Relaxed structures from a DFT study of an O vacancy near the interface of amorphous HfO2 on amorphous InGaZn4O7

They can include metastable forms and reference structures, such as a clean host or a free molecule. Learned potentials proposed many of the starting structures, and made any amorphous part.

A reaction's end (Ga11H2Hf40In11O156Zn44, charge +2), relaxed in r2SCAN:
264
Lattice="11 0 0 0 11 0 0 0 26.5684" pbc="T T T"
O 4.381 8.606 0.082
O 2.935 6.457 0.635
O 10.93 7.124 0.551
In 1.485 2.525 0.839
O 6.741 8.968 0.925
O 9.697 9.499 0.898
Zn 7.322 7.114 1.13
Zn 0.11 10.814 1.059
O 6.159 5.552 1.32
O 1.876 9.998 1.279
Zn 2.852 8.374 1.408
Zn 5.867 1.804 1.467
O 1.254 4.481 1.461
O 5.166 10.981 1.515
In 7.958 10.509 1.597
O 10.848 1.585 2.02
Zn 4.4 6.002 1.968
Zn 3.307 0.056 2.121
Zn 10.142 7.917 2.195
O 7.779 1.451 2.284
O 2.612 1.853 2.472
Zn 5.514 9.145 2.525
O 5.366 3.26 2.598
O 8.879 4.128 2.678
Zn 6.905 4.369 2.71
Ga 9.279 2.363 2.769
O 8.398 7.254 2.799
O 4.197 7.807 2.84
Zn 1.436 5.167 3.22
O 3.418 5.423 3.606
O 7.023 9.956 3.593
Zn 0.961 1.836 3.721
O 0.087 6.505 3.656
In 3.707 3.212 3.759
O 10.245 9.169 3.921
O 3.955 10.564 3.984
In 9.025 5.701 4.134
Zn 5.749 0.229 4.393
O 1.69 3.523 4.441
O 9.931 1.869 4.51
Zn 8.185 8.678 4.463
O 7.074 4.866 4.637
Ga 3.601 7.054 4.579
O 2.167 8.348 4.573
Zn 10.116 10.935 4.721
Ga 0.382 7.945 4.784
O 4.997 2.05 5.05
O 1.255 0.297 5.103
Ga 2.72 10.026 5.174
Zn 6.344 3.349 5.485
O 8.257 7.187 5.689
O 5.034 7.379 5.687
Zn 1.027 4.67 5.934
O 10.032 4.944 5.874
Zn 9.54 3.05 6.107
Zn 6.505 6.133 6.094
O 8.879 10.388 6.115
O 2.35 6.076 6.288
O 5.981 10.832 6.391
O 0.073 7.925 6.593
Ga 1.166 1.328 6.666
O 7.746 2.404 6.749
Zn 5.348 8.968 6.738
Zn 4.657 1.296 6.792
Ga 7.664 0.486 6.944
O 0.434 2.969 6.946
O 5.346 4.492 6.897
O 3.271 9.482 6.893
In 9.458 6.545 7.335
O 2.837 1.12 7.433
Zn 10.165 9.548 7.368
Zn 3.69 5.271 7.464
Zn 1.977 7.647 7.558
O 0.113 0.255 7.746
O 7.632 5.492 7.99
O 6.336 8.319 8.343
In 6.59 3.62 8.428
O 5.226 1.997 8.537
Ga 2.651 10.442 8.487
Zn 0.625 3.855 8.738
O 7.686 0.239 8.758
O 10.677 5.548 8.757
O 3.506 6.88 8.845
O 9.393 8.378 8.775
O 2.593 4.119 8.894
O 1.48 9.048 8.894
Zn 3.315 2.336 9.221
Zn 4.623 8.358 9.436
Ga 0.226 0.906 9.473
Zn 5.762 0.503 9.626
In 6.712 6.433 9.595
O 4.189 10.247 9.617
O 10.638 2.572 9.848
In 7.698 9.314 9.803
O 2.027 0.759 9.868
O 5.353 4.854 10.051
In 10.924 8.923 10.318
O 7.379 3.059 10.442
In 3.301 5.495 10.428
O 10.08 10.883 10.443
Zn 8.298 1.31 10.452
Ga 10.256 5.877 10.486
O 8.398 6.078 10.897
O 6.048 7.979 10.852
O 4.044 2.085 11.089
O 0.478 7.094 11.133
O 6.932 10.951 11.117
Zn 5.581 3.307 11.383
O 8.926 8.84 11.533
In 3.3 10.995 11.556
Zn 8.383 4.228 11.67
Zn 10.703 2.587 11.81
O 10.374 4.514 11.76
O 2.235 4.642 12.042
O 1.563 9.776 11.973
O 3.713 6.881 12.121
Zn 2.043 7.923 12.165
Zn 2.669 2.73 12.324
Zn 9.362 10.575 12.293
O 9.078 1.527 12.464
Zn 8.302 7.326 12.53
Ga 5.168 7.961 12.545
O 4.7 9.747 12.585
O 1.009 1.796 12.965
Zn 6.364 10.769 12.952
Zn 0.527 5.447 13.061
O 5.125 4.058 13.154
O 6.549 7.092 13.453
O 3.604 0.911 13.563
O 6.395 1.658 13.627
O 8.142 4.04 13.611
Zn 3.463 5.206 13.57
Zn 1.06 10.844 13.683
O 9.566 6.58 13.844
O 1.399 7.097 13.803
Ga 8.122 2.206 13.928
Zn 6.446 5.117 13.966
O 10.165 9.893 13.962
O 2.946 3.284 14.288
Zn 10.736 8.03 14.351
O 7.071 9.711 14.45
Hf 4.75 2.308 14.628
Zn 4.083 10.266 14.602
O 10.914 4.169 14.689
O 4.496 8.256 14.757
Hf 1.186 2.661 14.95
O 2.149 9.784 14.957
Hf 9.224 5.188 15.307
O 3.162 5.803 15.444
Hf 2.586 7.749 15.427
Hf 8.798 10.194 15.412
O 8.675 1.269 15.457
O 0.736 0.875 15.618
O 7.224 5.856 15.602
Hf 6.478 7.836 15.567
O 4.921 0.733 15.993
O 5.075 3.778 16.051
O 8.457 8.251 16.098
O 0.622 7.955 16.17
O 8.19 3.706 16.28
O 1.985 3.171 16.76
H 1.021 5.14 16.824
O 10.17 9.93 16.803
Hf 1.252 10.281 16.892
O 5.386 6.591 17.038
O 5.864 9.125 17.045
Hf 3.385 4.673 17.127
O 9.723 5.953 17.078
H 1.207 5.759 17.194
O 2.876 8.772 17.209
Hf 8.785 2.127 17.427
Hf 6.605 4.743 17.392
Hf 10.125 7.907 17.522
Hf 5.724 0.061 17.676
O 7.732 0.293 17.949
O 2.074 0.651 18.046
O 10.266 3.478 18.146
O 10.368 0.981 18.214
Hf 4.441 7.922 18.221
O 3.041 6.278 18.412
Hf 1 2.26 18.467
O 7.299 2.963 18.465
O 4.895 4.293 18.497
O 0.381 9.313 18.73
O 7.667 5.877 18.756
O 8.74 8.662 18.874
O 4.662 9.933 18.991
O 5.222 1.516 19.247
O 2.313 3.862 19.156
Hf 9.555 5.143 19.205
O 0.167 6.682 19.156
Hf 9.484 10.547 19.42
O 5.603 7.471 19.856
Hf 4.149 3.321 20.096
Hf 1.792 5.696 20.102
Hf 7.654 7.7 20.276
O 8.926 1.226 20.434
Hf 7.144 2.18 20.448
O 0.677 2.026 20.471
O 8.617 3.777 20.508
Hf 1.147 8.917 20.509
Hf 4.396 0.037 20.604
O 10.951 4.662 20.742
O 2.705 7.589 20.691
O 2.422 10.43 20.651
O 8.991 6.445 20.94
O 10.831 10.431 21.014
O 5.832 3.567 21.144
O 3.39 1.745 21.194
O 3.487 4.96 21.225
O 8.345 9.572 21.192
O 6.272 0.501 21.34
Hf 10.044 2.766 21.496
Hf 4.695 7.433 21.714
Hf 1.601 0.849 21.902
O 4.738 9.501 21.91
O 10.957 7.987 22.025
O 6.736 8.001 22.15
O 1.366 5.908 22.332
Hf 10.171 5.896 22.496
O 7.752 2.527 22.591
O 5.724 5.933 22.654
Hf 6.67 10.032 22.679
O 10.78 1.178 22.899
O 1.654 3.119 22.869
Hf 9.947 9.881 22.862
Hf 6.505 4.129 23.028
O 1.492 9.73 22.994
O 10.25 3.926 23.169
Hf 2.843 4.581 23.156
O 3.562 7.366 23.384
O 8.252 5.502 23.47
Hf 1.523 7.688 23.465
O 8.32 10.93 23.503
O 4.577 3.508 23.641
O 2.374 0.947 23.819
O 8.844 8.304 23.765
Hf 7.11 7.122 24.123
O 5.72 0.639 24.196
Hf 0.456 2.459 24.51
O 10.919 6.742 24.463
O 6.103 8.935 24.481
Hf 7.711 1.489 24.649
O 2.405 5.692 24.813
O 10.74 9.744 24.793
Hf 4.063 1.886 24.871
Zn 9.104 4.153 24.905
O 7.161 3.564 24.97
O 9.502 2.104 25.102
Hf 1.827 10.423 25.079
O 5.6 6.111 25.248
O 2.096 8.397 25.287
O 2.361 2.957 25.524
Hf 3.891 7.131 25.464
O 10.946 4.132 25.702
Hf 9.839 8.135 25.663
O 3.672 0.044 25.783
O 8.171 7.052 25.921
O 0.793 0.925 26.051
Hf 5.555 10.177 26.064
O 7.297 0.353 26.283
Zn 5.898 4.402 26.292
O 5.091 2.611 26.398
Hf 1.065 5.654 26.403

A reaction's end (Ga11H2Hf40In11O156Zn44, charge +2), relaxed in r2SCAN:
264
Lattice="11 0 0 0 11 0 0 0 26.5684" pbc="T T T"
O 4.357 8.529 0.156
O 10.908 7.05 0.528
O 2.921 6.394 0.662
O 9.694 9.435 0.844
In 1.427 2.437 0.856
O 6.721 8.899 0.97
Zn 7.32 7.042 1.143
Zn 0.137 10.72 1.064
O 6.156 5.476 1.284
O 1.864 9.912 1.421
Zn 5.848 1.737 1.475
O 1.225 4.403 1.49
Zn 2.836 8.292 1.491
O 5.13 10.924 1.525
In 7.972 10.418 1.637
O 10.823 1.499 2.027
Zn 4.413 5.941 1.986
Zn 3.287 0.001 2.193
Zn 10.148 7.848 2.184
O 7.776 1.382 2.265
O 2.586 1.802 2.496
O 5.332 3.221 2.548
Zn 5.509 9.077 2.588
O 8.863 4.069 2.695
Zn 6.888 4.313 2.705
Ga 9.265 2.305 2.782
O 8.403 7.21 2.793
O 4.205 7.732 2.886
Zn 1.433 5.12 3.235
O 3.417 5.367 3.618
O 0.091 6.476 3.649
O 7.021 9.916 3.614
Zn 0.949 1.803 3.74
In 3.699 3.17 3.757
O 10.242 9.138 3.903
O 3.967 10.528 4.034
In 9.015 5.67 4.143
Zn 5.759 0.211 4.408
O 9.937 1.84 4.52
O 1.686 3.484 4.464
Zn 8.212 8.684 4.526
O 7.051 4.859 4.617
Ga 3.576 6.988 4.637
O 2.167 8.325 4.573
Zn 10.149 10.901 4.732
Ga 0.382 7.92 4.777
O 5.017 2.043 5.038
O 1.245 0.267 5.137
Ga 2.71 9.992 5.205
Zn 6.355 3.347 5.512
O 8.268 7.159 5.7
O 5.03 7.362 5.71
Zn 1.046 4.657 5.948
O 10.046 4.939 5.884
Zn 9.558 3.043 6.121
Zn 6.513 6.127 6.102
O 8.882 10.339 6.093
O 2.381 6.077 6.265
O 5.983 10.824 6.398
O 0.09 7.917 6.593
Ga 1.156 1.327 6.692
O 7.761 2.394 6.729
Zn 5.35 8.957 6.742
Zn 4.653 1.296 6.78
Ga 7.687 0.472 6.92
O 5.367 4.505 6.909
O 3.246 9.449 6.926
O 0.445 2.979 6.975
O 2.838 1.104 7.423
In 9.477 6.545 7.362
Zn 10.194 9.549 7.393
Zn 3.71 5.288 7.483
Zn 1.978 7.671 7.577
O 0.062 0.292 7.768
O 7.657 5.49 8.008
O 6.346 8.321 8.347
O 5.214 2.033 8.508
In 6.608 3.634 8.452
Ga 2.628 10.447 8.509
O 7.712 0.249 8.725
Zn 0.63 3.88 8.774
O 10.67 5.564 8.818
O 9.397 8.385 8.772
O 2.603 4.162 8.889
O 3.495 6.911 8.853
O 1.422 9.079 8.915
Zn 3.299 2.367 9.209
Zn 4.642 8.376 9.425
Zn 5.782 0.524 9.535
Ga 0.186 0.92 9.513
In 6.759 6.46 9.611
O 4.185 10.263 9.614
O 2.01 0.787 9.85
In 7.728 9.358 9.797
O 10.673 2.609 9.905
O 5.373 4.9 10.052
In 3.324 5.523 10.442
In 10.888 8.967 10.388
Zn 8.329 1.316 10.537
O 7.387 3.071 10.469
O 10.022 10.945 10.516
Ga 10.254 5.889 10.558
O 6.096 8.034 10.853
O 6.88 0.014 11.045
O 8.389 6.091 10.956
O 4.01 2.167 11.067
O 0.495 7.112 11.185
Zn 5.583 3.336 11.381
In 3.314 0.068 11.522
O 8.972 8.813 11.496
Zn 8.363 4.243 11.74
Zn 10.671 2.593 11.868
O 10.371 4.539 11.856
O 1.591 9.861 11.961
O 2.259 4.69 12.062
O 3.753 6.974 12.123
Zn 2.089 8.012 12.134
Zn 2.7 2.785 12.436
Ga 5.221 8.07 12.502
Zn 9.128 10.51 12.495
O 9.079 1.573 12.574
Zn 8.277 7.391 12.591
O 4.691 9.829 12.653
Zn 6.283 0.04 12.876
O 1.027 1.861 13.05
O 5.036 4.122 13.125
Zn 0.577 5.577 13.097
O 3.678 1.067 13.47
Zn 3.419 5.281 13.568
O 6.488 7.197 13.564
Zn 0.984 10.852 13.649
O 6.487 1.822 13.698
O 7.994 4.177 13.665
O 9.59 6.581 13.837
O 1.437 7.33 13.815
O 7.57 9.91 13.756
Zn 6.334 5.184 14.017
Ga 8.302 2.319 14.119
O 10.234 9.996 14.081
Zn 10.677 8.122 14.316
O 2.892 3.372 14.536
Hf 4.771 2.403 14.594
Zn 4.07 10.443 14.633
H 0.592 4.916 14.657
O 9.987 3.23 14.933
Hf 0.954 2.728 14.97
O 4.541 8.483 14.983
O 2.177 9.943 15.013
Hf 9.189 5.157 15.259
O 3.236 5.967 15.405
Hf 2.587 7.893 15.439
Hf 8.546 10.197 15.472
O 7.176 5.887 15.68
Hf 6.403 7.834 15.67
O 0.703 0.987 15.763
O 8.287 1.243 15.779
O 8.539 8.147 15.937
O 4.827 0.889 16.007
O 5.141 3.923 15.979
O 0.601 8.143 16.171
O 6.673 9.772 16.448
O 8.173 3.906 16.569
O 1.745 3.332 16.834
Hf 3.326 4.577 16.865
O 10.001 10.065 16.861
Hf 1.128 10.303 16.854
O 9.871 5.948 17.084
O 5.377 6.906 17.187
H 10.867 4.178 17.274
O 2.786 8.742 17.323
Hf 10.027 7.971 17.415
Hf 8.699 2.236 17.545
Hf 6.514 4.753 17.46
Hf 5.806 0.197 17.607
O 10.483 3.638 17.978
O 2.074 0.581 18.065
O 2.783 6.045 18.213
O 6.933 2.859 18.327
O 10.263 1.125 18.363
O 4.702 4.277 18.427
O 7.684 0.497 18.532
Hf 1.034 2.147 18.524
Hf 4.039 7.701 18.479
O 0.24 9.334 18.689
O 4.864 9.802 18.708
O 7.651 5.86 18.795
O 8.644 8.598 18.836
O 5.038 1.436 19.176
Hf 9.538 5.203 19.211
O 2.23 3.657 19.37
O 0.229 6.773 19.353
Hf 9.423 10.514 19.439
O 8.836 3.348 19.85
O 5.579 7.388 19.872
Hf 4.14 3.185 20.058
Hf 1.778 5.517 20.111
Hf 7.159 1.957 20.311
Hf 7.603 7.647 20.288
O 2.842 7.499 20.365
Hf 1.026 8.658 20.369
Hf 4.317 10.854 20.406
O 0.654 1.877 20.521
O 2.391 10.179 20.47
O 10.875 4.602 20.744
O 8.932 0.974 20.757
O 5.871 3.409 21.043
O 8.916 6.302 20.954
O 10.884 10.269 21.017
O 3.352 1.526 21.148
O 3.562 4.973 21.162
O 8.367 9.433 21.187
O 6.176 0.391 21.251
Hf 9.988 2.615 21.497
Hf 4.691 7.337 21.71
Hf 1.594 0.582 21.823
O 4.66 9.415 21.833
O 10.904 7.943 22.058
O 6.674 7.974 22.175
O 7.918 2.652 22.316
O 1.395 5.943 22.251
Hf 10.188 5.814 22.497
O 5.75 5.837 22.627
Hf 6.502 10.033 22.727
Hf 9.812 9.826 22.78
O 10.827 1.094 22.879
Hf 6.536 4.033 22.933
O 1.756 3.269 22.986
O 1.717 9.645 22.968
O 10.279 3.846 23.139
Hf 2.98 4.684 23.145
O 3.498 7.192 23.338
O 8.262 5.447 23.462
Hf 1.462 7.671 23.5
O 8.228 10.901 23.466
O 4.615 3.437 23.597
O 2.303 0.96 23.776
O 8.763 8.277 23.789
O 5.732 0.561 24.123
Hf 7.082 7.048 24.116
Hf 0.547 2.395 24.448
O 10.881 6.647 24.449
O 5.97 8.836 24.5
O 10.8 9.57 24.64
Hf 7.702 1.379 24.745
Hf 4.044 1.846 24.835
Zn 9.142 4.032 24.85
O 7.179 3.456 24.862
O 2.394 5.625 24.862
O 9.517 2 25.027
Hf 1.837 10.375 25.006
O 5.553 6.031 25.226
O 2.128 8.353 25.294
Hf 3.862 7.084 25.489
O 2.412 2.828 25.619
Hf 9.811 8.069 25.641
O 10.976 4.014 25.705
O 3.678 10.962 25.706
O 8.137 6.994 25.916
O 0.786 0.81 26.029
Hf 5.516 10.072 26.124
Zn 5.912 4.327 26.236
O 7.302 0.226 26.299
O 5.198 2.488 26.32
Hf 1.051 5.561 26.432

A reaction's end (Ga11H2Hf40In11O156Zn44, charge +2), relaxed in r2SCAN:
264
Lattice="11 0 0 0 11 0 0 0 26.5684" pbc="T T T"
O 4.366 8.541 0.194
O 10.928 7.051 0.524
O 2.935 6.411 0.676
O 9.705 9.438 0.816
In 1.415 2.438 0.85
O 6.74 8.917 0.949
Zn 7.324 7.055 1.119
Zn 0.16 10.707 1.052
O 6.159 5.494 1.293
Zn 5.858 1.756 1.458
O 1.249 4.404 1.492
Zn 2.84 8.292 1.508
O 1.853 9.896 1.509
O 5.138 10.938 1.53
In 7.983 10.457 1.562
O 10.819 1.497 2.016
Zn 4.414 5.944 1.992
Zn 3.294 0.004 2.193
O 7.777 1.402 2.23
Zn 10.147 7.862 2.163
O 2.582 1.804 2.487
O 5.342 3.221 2.568
Zn 5.53 9.078 2.559
O 8.864 4.078 2.682
Zn 6.89 4.322 2.699
Ga 9.265 2.313 2.76
O 8.403 7.217 2.778
O 4.232 7.734 2.904
Zn 1.429 5.118 3.239
O 3.41 5.367 3.623
O 0.081 6.465 3.641
O 7.031 9.937 3.583
Zn 0.945 1.795 3.728
In 3.689 3.168 3.746
O 10.241 9.131 3.884
O 3.959 10.526 4.037
In 9.01 5.673 4.126
Zn 5.754 0.2 4.388
O 9.92 1.837 4.502
O 1.677 3.474 4.466
Zn 8.197 8.668 4.468
O 7.049 4.854 4.62
Ga 3.584 6.99 4.624
O 2.163 8.307 4.571
Zn 10.127 10.897 4.691
Ga 0.375 7.911 4.759
O 4.996 2.026 5.03
O 1.23 0.259 5.122
Ga 2.692 9.983 5.188
Zn 6.325 3.339 5.482
O 8.248 7.163 5.677
O 5.009 7.339 5.738
Zn 1.019 4.64 5.945
O 10.022 4.928 5.873
Zn 9.527 3.035 6.095
Zn 6.5 6.112 6.099
O 8.867 10.347 6.063
O 2.345 6.055 6.28
O 5.961 10.815 6.392
O 0.07 7.904 6.571
Ga 1.129 1.312 6.676
O 7.73 2.391 6.714
Zn 5.326 8.954 6.729
Zn 4.616 1.284 6.763
Ga 7.668 0.472 6.887
O 5.324 4.471 6.896
O 3.224 9.444 6.915
O 0.404 2.956 6.966
In 9.444 6.534 7.334
Zn 10.161 9.531 7.345
O 2.805 1.097 7.432
Zn 3.678 5.263 7.48
Zn 1.949 7.641 7.559
O 0.06 0.25 7.753
O 7.603 5.486 7.985
O 6.306 8.309 8.348
In 6.567 3.609 8.428
O 5.173 2.008 8.507
Ga 2.591 10.424 8.491
O 7.71 0.239 8.69
O 9.375 8.363 8.728
Zn 0.572 3.851 8.766
O 10.617 5.54 8.794
O 2.545 4.126 8.898
O 3.463 6.876 8.857
O 1.413 9.037 8.909
Zn 3.26 2.336 9.207
Zn 4.59 8.355 9.418
Zn 5.743 0.474 9.483
Ga 0.149 0.884 9.492
In 6.684 6.422 9.598
O 4.142 10.241 9.606
In 7.702 9.323 9.74
O 1.964 0.745 9.858
O 10.617 2.563 9.889
O 5.303 4.862 10.047
In 10.863 8.926 10.348
O 7.333 3.048 10.447
In 3.248 5.491 10.44
Zn 8.281 1.294 10.458
Ga 10.181 5.875 10.523
O 9.998 10.899 10.5
O 8.319 6.061 10.939
O 6.032 7.985 10.851
O 6.848 10.959 10.979
O 3.937 2.133 11.088
O 0.439 7.076 11.169
Zn 5.524 3.3 11.369
O 8.93 8.764 11.435
In 3.243 0.023 11.518
Zn 8.318 4.217 11.716
O 10.31 4.495 11.783
Zn 10.623 2.56 11.856
O 1.537 9.788 11.981
O 2.174 4.68 12.08
O 3.675 6.924 12.141
Zn 1.989 7.93 12.198
Zn 2.593 2.772 12.386
Zn 9.093 10.473 12.41
O 9.007 1.54 12.507
Ga 5.147 8.009 12.484
Zn 8.188 7.394 12.561
O 4.59 9.761 12.63
Zn 6.18 10.909 12.773
O 0.935 1.836 13.095
O 5.023 4.113 13.12
Zn 0.413 5.536 13.064
O 3.537 1 13.511
O 6.29 1.736 13.503
Zn 3.394 5.317 13.561
O 6.403 7.143 13.573
O 7.511 9.836 13.634
Zn 0.934 10.836 13.612
O 8.052 4.066 13.673
O 9.545 6.576 13.755
Ga 8.023 2.208 13.938
O 1.358 7.167 13.881
Zn 6.341 5.102 14.032
O 10.184 9.974 14.025
Zn 10.63 8.106 14.288
O 2.875 3.383 14.419
Hf 4.684 2.377 14.563
O 10.843 4.298 14.744
Zn 3.967 10.431 14.67
Hf 1.052 2.768 15.015
O 4.431 8.511 15.009
O 2.038 10.006 15.1
Hf 9.129 5.31 15.339
O 3.28 5.979 15.435
Hf 8.473 10.137 15.352
O 8.335 1.225 15.53
Hf 2.496 7.897 15.519
O 7.087 5.829 15.702
Hf 6.301 7.805 15.66
O 8.477 8.061 15.826
O 0.358 1.165 15.881
O 4.839 0.884 15.982
O 5.14 3.842 15.979
O 0.481 8.197 16.149
O 8.279 3.737 16.316
H 1.014 5.507 16.387
O 6.633 9.752 16.353
O 1.944 3.248 16.829
O 9.808 10.055 16.837
Hf 3.413 4.611 16.943
Hf 0.915 10.422 16.887
H 1.136 5.858 17.029
O 9.718 5.974 17.161
O 5.351 6.943 17.201
Hf 8.86 2.086 17.397
Hf 9.91 7.976 17.394
O 2.696 8.643 17.388
Hf 6.63 4.634 17.461
Hf 5.813 0.165 17.579
O 2.021 0.611 18.002
O 10.297 3.458 18.136
O 10.355 0.95 18.341
O 2.926 6.013 18.342
O 7.712 0.46 18.396
O 7.287 2.909 18.387
O 4.85 4.225 18.442
Hf 0.999 2.229 18.499
Hf 4.057 7.714 18.525
O 8.499 8.579 18.747
O 0.127 9.304 18.663
O 4.856 9.807 18.674
O 7.645 5.767 18.807
O 5.154 1.468 19.147
Hf 9.558 5.081 19.246
O 2.287 3.669 19.355
O 0.311 6.752 19.358
Hf 9.382 10.455 19.422
O 5.6 7.392 19.894
Hf 4.173 3.194 20.086
Hf 1.812 5.518 20.161
Hf 7.196 1.983 20.344
Hf 7.632 7.624 20.296
Hf 1.037 8.654 20.324
O 8.653 3.598 20.416
O 2.856 7.509 20.43
O 2.411 10.185 20.405
Hf 4.345 10.864 20.379
O 0.686 1.902 20.515
O 8.962 1.036 20.668
O 10.951 4.578 20.753
O 8.995 6.352 20.95
O 10.932 10.283 21.003
O 3.391 1.521 21.115
O 5.889 3.376 21.109
O 8.527 9.365 21.094
O 6.217 0.34 21.211
O 3.612 4.957 21.193
Hf 10.056 2.617 21.521
Hf 4.723 7.344 21.726
Hf 1.607 0.562 21.793
O 4.616 9.435 21.831
O 10.975 7.937 22.037
O 6.696 8.056 22.179
O 1.423 5.918 22.284
Hf 10.205 5.811 22.507
O 7.791 2.408 22.593
O 5.831 5.862 22.612
Hf 9.833 9.774 22.743
Hf 6.379 10.086 22.801
O 10.849 1.071 22.88
O 1.765 9.647 22.948
O 1.78 3.271 22.987
Hf 6.575 4.015 22.989
O 10.292 3.831 23.163
Hf 3.005 4.685 23.173
O 3.532 7.169 23.348
O 8.21 10.785 23.442
O 8.287 5.411 23.475
Hf 1.505 7.672 23.486
O 4.65 3.459 23.642
O 8.842 8.177 23.738
O 2.324 0.965 23.754
O 5.682 0.54 24.132
Hf 7.108 7.049 24.085
Hf 0.569 2.392 24.443
O 10.935 6.631 24.453
O 5.933 8.805 24.526
Hf 7.771 1.408 24.624
O 10.83 9.546 24.612
Hf 4.035 1.861 24.858
O 7.21 3.472 24.949
Zn 9.163 4.038 24.903
O 2.444 5.621 24.893
O 9.558 1.978 25.035
Hf 1.85 10.378 24.97
O 5.581 6.032 25.218
O 2.171 8.366 25.28
Hf 3.903 7.103 25.502
O 2.396 2.835 25.613
Hf 9.843 8.051 25.621
O 10.989 4.008 25.724
O 3.664 10.977 25.731
O 8.151 7.011 25.902
O 0.807 0.795 26.025
Hf 5.515 10.097 26.131
O 7.281 0.256 26.234
Zn 5.918 4.338 26.252
O 5.145 2.523 26.351
Hf 1.078 5.563 26.432
